Relaxed structures: P4/nmm PbBrF(001) on F-43m SiC(110)

3 cells of PbBrF(001) on 4 of SiC(110), with [110] along [1-10]; the film is strained by +4.2% and −1.7% in the plane and −1.4% along its normal. The learned potential PET-MAD placed the film on the substrate, for up to three pairs of terminations. DFT then relaxed up to 6 Å on each side of the interface, with the rest of the substrate held and the rest of the film rigid, and the same atoms of each slab alone.

The interface (18 Br, 48 C, 18 F, 18 Pb and 48 Si atoms), relaxed in r2SCAN+rVV10:
150
Lattice="-6.1523 0 0 -3.0762 -8.7007 0 0 0 53.76" pbc="T T F"
C -6.155 -7.572 7.038
C -3.079 -7.572 7.038
C -6.155 -3.221 7.038
C -3.079 -3.221 7.038
Si -7.694 -6.748 7.276
Si -4.618 -6.748 7.276
Si -4.618 -2.398 7.276
Si -1.542 -2.398 7.276
Si -6.154 -8.698 8.507
Si -3.077 -8.698 8.507
C -7.692 -5.41 8.545
C -4.616 -5.41 8.545
Si -6.153 -4.348 8.507
Si -3.077 -4.348 8.507
C -4.616 -1.059 8.545
C -1.54 -1.059 8.545
C -6.154 -7.616 10.089
C -3.078 -7.616 10.089
Si -7.692 -6.528 10.116
Si -4.616 -6.528 10.116
C -6.154 -3.266 10.089
C -3.078 -3.266 10.089
Si -4.616 -2.178 10.116
Si -1.539 -2.178 10.116
Si -6.153 -8.698 11.63
Si -3.077 -8.698 11.63
C -7.692 -5.434 11.634
C -4.616 -5.434 11.634
Si -6.153 -4.348 11.63
Si -3.077 -4.348 11.63
C -4.616 -1.084 11.634
C -1.54 -1.084 11.634
C -6.152 -7.613 13.169
C -3.076 -7.613 13.169
Si -7.69 -6.526 13.169
Si -4.614 -6.526 13.169
C -6.152 -3.263 13.169
C -3.076 -3.263 13.169
Si -4.614 -2.175 13.169
Si -1.538 -2.175 13.169
C -7.69 -5.438 14.707
C -4.614 -5.438 14.707
Si -6.152 -4.35 14.707
Si -3.076 -4.35 14.707
C -4.614 -1.088 14.707
C -1.538 -1.088 14.707
Si -3.076 0 14.707
Si 0 0 14.707
C -6.152 -7.613 16.245
C -3.076 -7.613 16.245
Si -7.69 -6.526 16.245
Si -4.614 -6.526 16.245
C -6.152 -3.263 16.245
C -3.076 -3.263 16.245
Si -4.614 -2.175 16.245
Si -1.538 -2.175 16.245
C -7.69 -5.438 17.783
C -4.614 -5.438 17.783
Si -6.152 -4.35 17.783
Si -3.076 -4.35 17.783
C -4.614 -1.088 17.783
C -1.538 -1.088 17.783
Si -3.076 0 17.783
Si 0 0 17.783
C -6.153 -7.609 19.322
C -3.076 -7.612 19.33
Si -7.692 -6.523 19.326
Si -4.612 -6.524 19.326
C -6.152 -3.26 19.321
C -3.077 -3.26 19.326
Si -4.615 -2.171 19.325
Si -1.538 -2.171 19.325
Si -6.153 -4.364 20.841
Si -3.076 -0.005 20.845
C -7.692 -5.45 20.867
C -4.613 -5.45 20.867
Si -3.077 -4.359 20.854
C -4.616 -1.092 20.864
C -1.538 -1.093 20.863
Si -0.001 -0.003 20.867
C -6.153 -7.582 22.417
C -3.077 -7.593 22.447
C -6.153 -3.239 22.402
C -3.077 -3.237 22.412
Si -4.614 -2.173 22.44
Si -1.54 -2.174 22.439
Si -7.697 -6.52 22.459
Si -4.609 -6.52 22.46
Si -6.153 -4.558 23.683
Si -3.077 -4.514 23.743
Si -3.077 -0.224 23.679
Si -6.154 -0.174 23.8
C -7.697 -5.398 23.936
C -4.609 -5.399 23.939
C -4.614 -1.07 23.919
C -1.54 -1.072 23.919
Br -3.093 -8.209 26.342
Br -3.089 -2.974 26.275
Br -6.18 -5.583 26.923
Pb -6.202 -2.635 27.638
Pb -6.197 -8.501 27.714
Pb -3.119 -5.503 27.679
F -4.654 -1.24 29.011
F -1.566 -1.241 29.009
F -7.7 -7.177 29.148
F -4.672 -7.178 29.148
F -4.639 -4.008 29.137
F -1.579 -4.006 29.136
Pb -6.188 -5.58 30.408
Pb -3.114 -8.483 30.568
Pb -3.116 -2.681 30.573
Br -6.185 -8.485 31.704
Br -3.109 -5.584 31.704
Br -6.185 -2.684 31.704
Br -3.107 -8.483 33.939
Br -6.183 -5.583 33.939
Br -3.107 -2.683 33.939
Pb -6.186 -8.483 35.116
Pb -3.11 -5.583 35.116
Pb -6.186 -2.683 35.116
F -7.729 -7.035 36.542
F -4.646 -7.036 36.541
F -4.653 -4.135 36.542
F -1.57 -4.136 36.541
F -4.646 -1.235 36.541
F -1.577 -1.234 36.542
Pb -3.107 -8.48 37.968
Pb -6.184 -5.58 37.968
Pb -3.108 -2.68 37.968
Br -6.185 -8.485 39.145
Br -3.109 -5.584 39.145
Br -6.185 -2.684 39.145
Br -3.107 -8.483 41.381
Br -6.183 -5.583 41.381
Br -3.107 -2.683 41.381
Pb -6.186 -8.481 42.565
Pb -3.11 -5.581 42.565
Pb -6.186 -2.681 42.565
F -7.722 -7.032 44
F -4.643 -7.034 43.994
F -4.646 -4.132 44
F -1.567 -4.133 43.994
F -4.643 -1.233 43.994
F -1.569 -1.231 44
Pb -3.121 -8.469 45.432
Pb -6.198 -5.569 45.432
Pb -3.121 -2.669 45.432
Br -6.171 -8.483 46.685
Br -3.095 -5.583 46.685
Br -6.171 -2.683 46.685

The strained slab of P4/nmm PbBrF(001) alone (18 Br, 18 F and 18 Pb atoms), relaxed in r2SCAN+rVV10:
54
Lattice="-6.1523 0 0 -3.0762 -8.7007 0 0 0 33.6" pbc="T T F"
Br -3.036 -8.476 6.695
Br -6.114 -5.572 6.697
Br -3.036 -2.673 6.694
Pb -6.297 -8.47 7.948
Pb -3.222 -5.57 7.947
Pb -6.298 -2.671 7.95
F -7.731 -7.03 9.368
F -4.657 -7.017 9.367
F -4.655 -4.133 9.368
F -1.583 -4.117 9.37
F -4.657 -1.216 9.369
F -1.58 -1.233 9.37
Pb -3.15 -8.474 10.792
Pb -6.225 -5.573 10.791
Pb -3.151 -2.675 10.792
Br -6.19 -8.475 11.976
Br -3.114 -5.575 11.976
Br -6.19 -2.675 11.976
Br -3.112 -8.474 14.212
Br -6.188 -5.573 14.212
Br -3.112 -2.673 14.212
Pb -6.191 -8.474 15.389
Pb -3.115 -5.573 15.389
Pb -6.191 -2.673 15.389
F -7.734 -7.025 16.814
F -4.651 -7.026 16.814
F -4.658 -4.125 16.814
F -1.575 -4.126 16.814
F -4.651 -1.226 16.814
F -1.582 -1.225 16.814
Pb -3.112 -8.471 18.241
Pb -6.189 -5.571 18.241
Pb -3.112 -2.67 18.241
Br -6.19 -8.475 19.418
Br -3.114 -5.575 19.418
Br -6.19 -2.675 19.418
Br -3.112 -8.474 21.654
Br -6.188 -5.573 21.654
Br -3.112 -2.673 21.654
Pb -6.191 -8.472 22.837
Pb -3.115 -5.571 22.837
Pb -6.191 -2.671 22.837
F -7.726 -7.022 24.273
F -4.648 -7.024 24.267
F -4.65 -4.122 24.273
F -1.571 -4.124 24.267
F -4.648 -1.223 24.267
F -1.574 -1.222 24.273
Pb -3.126 -8.459 25.704
Pb -6.202 -5.559 25.704
Pb -3.126 -2.659 25.704
Br -6.176 -8.474 26.958
Br -3.1 -5.574 26.958
Br -6.176 -2.673 26.958
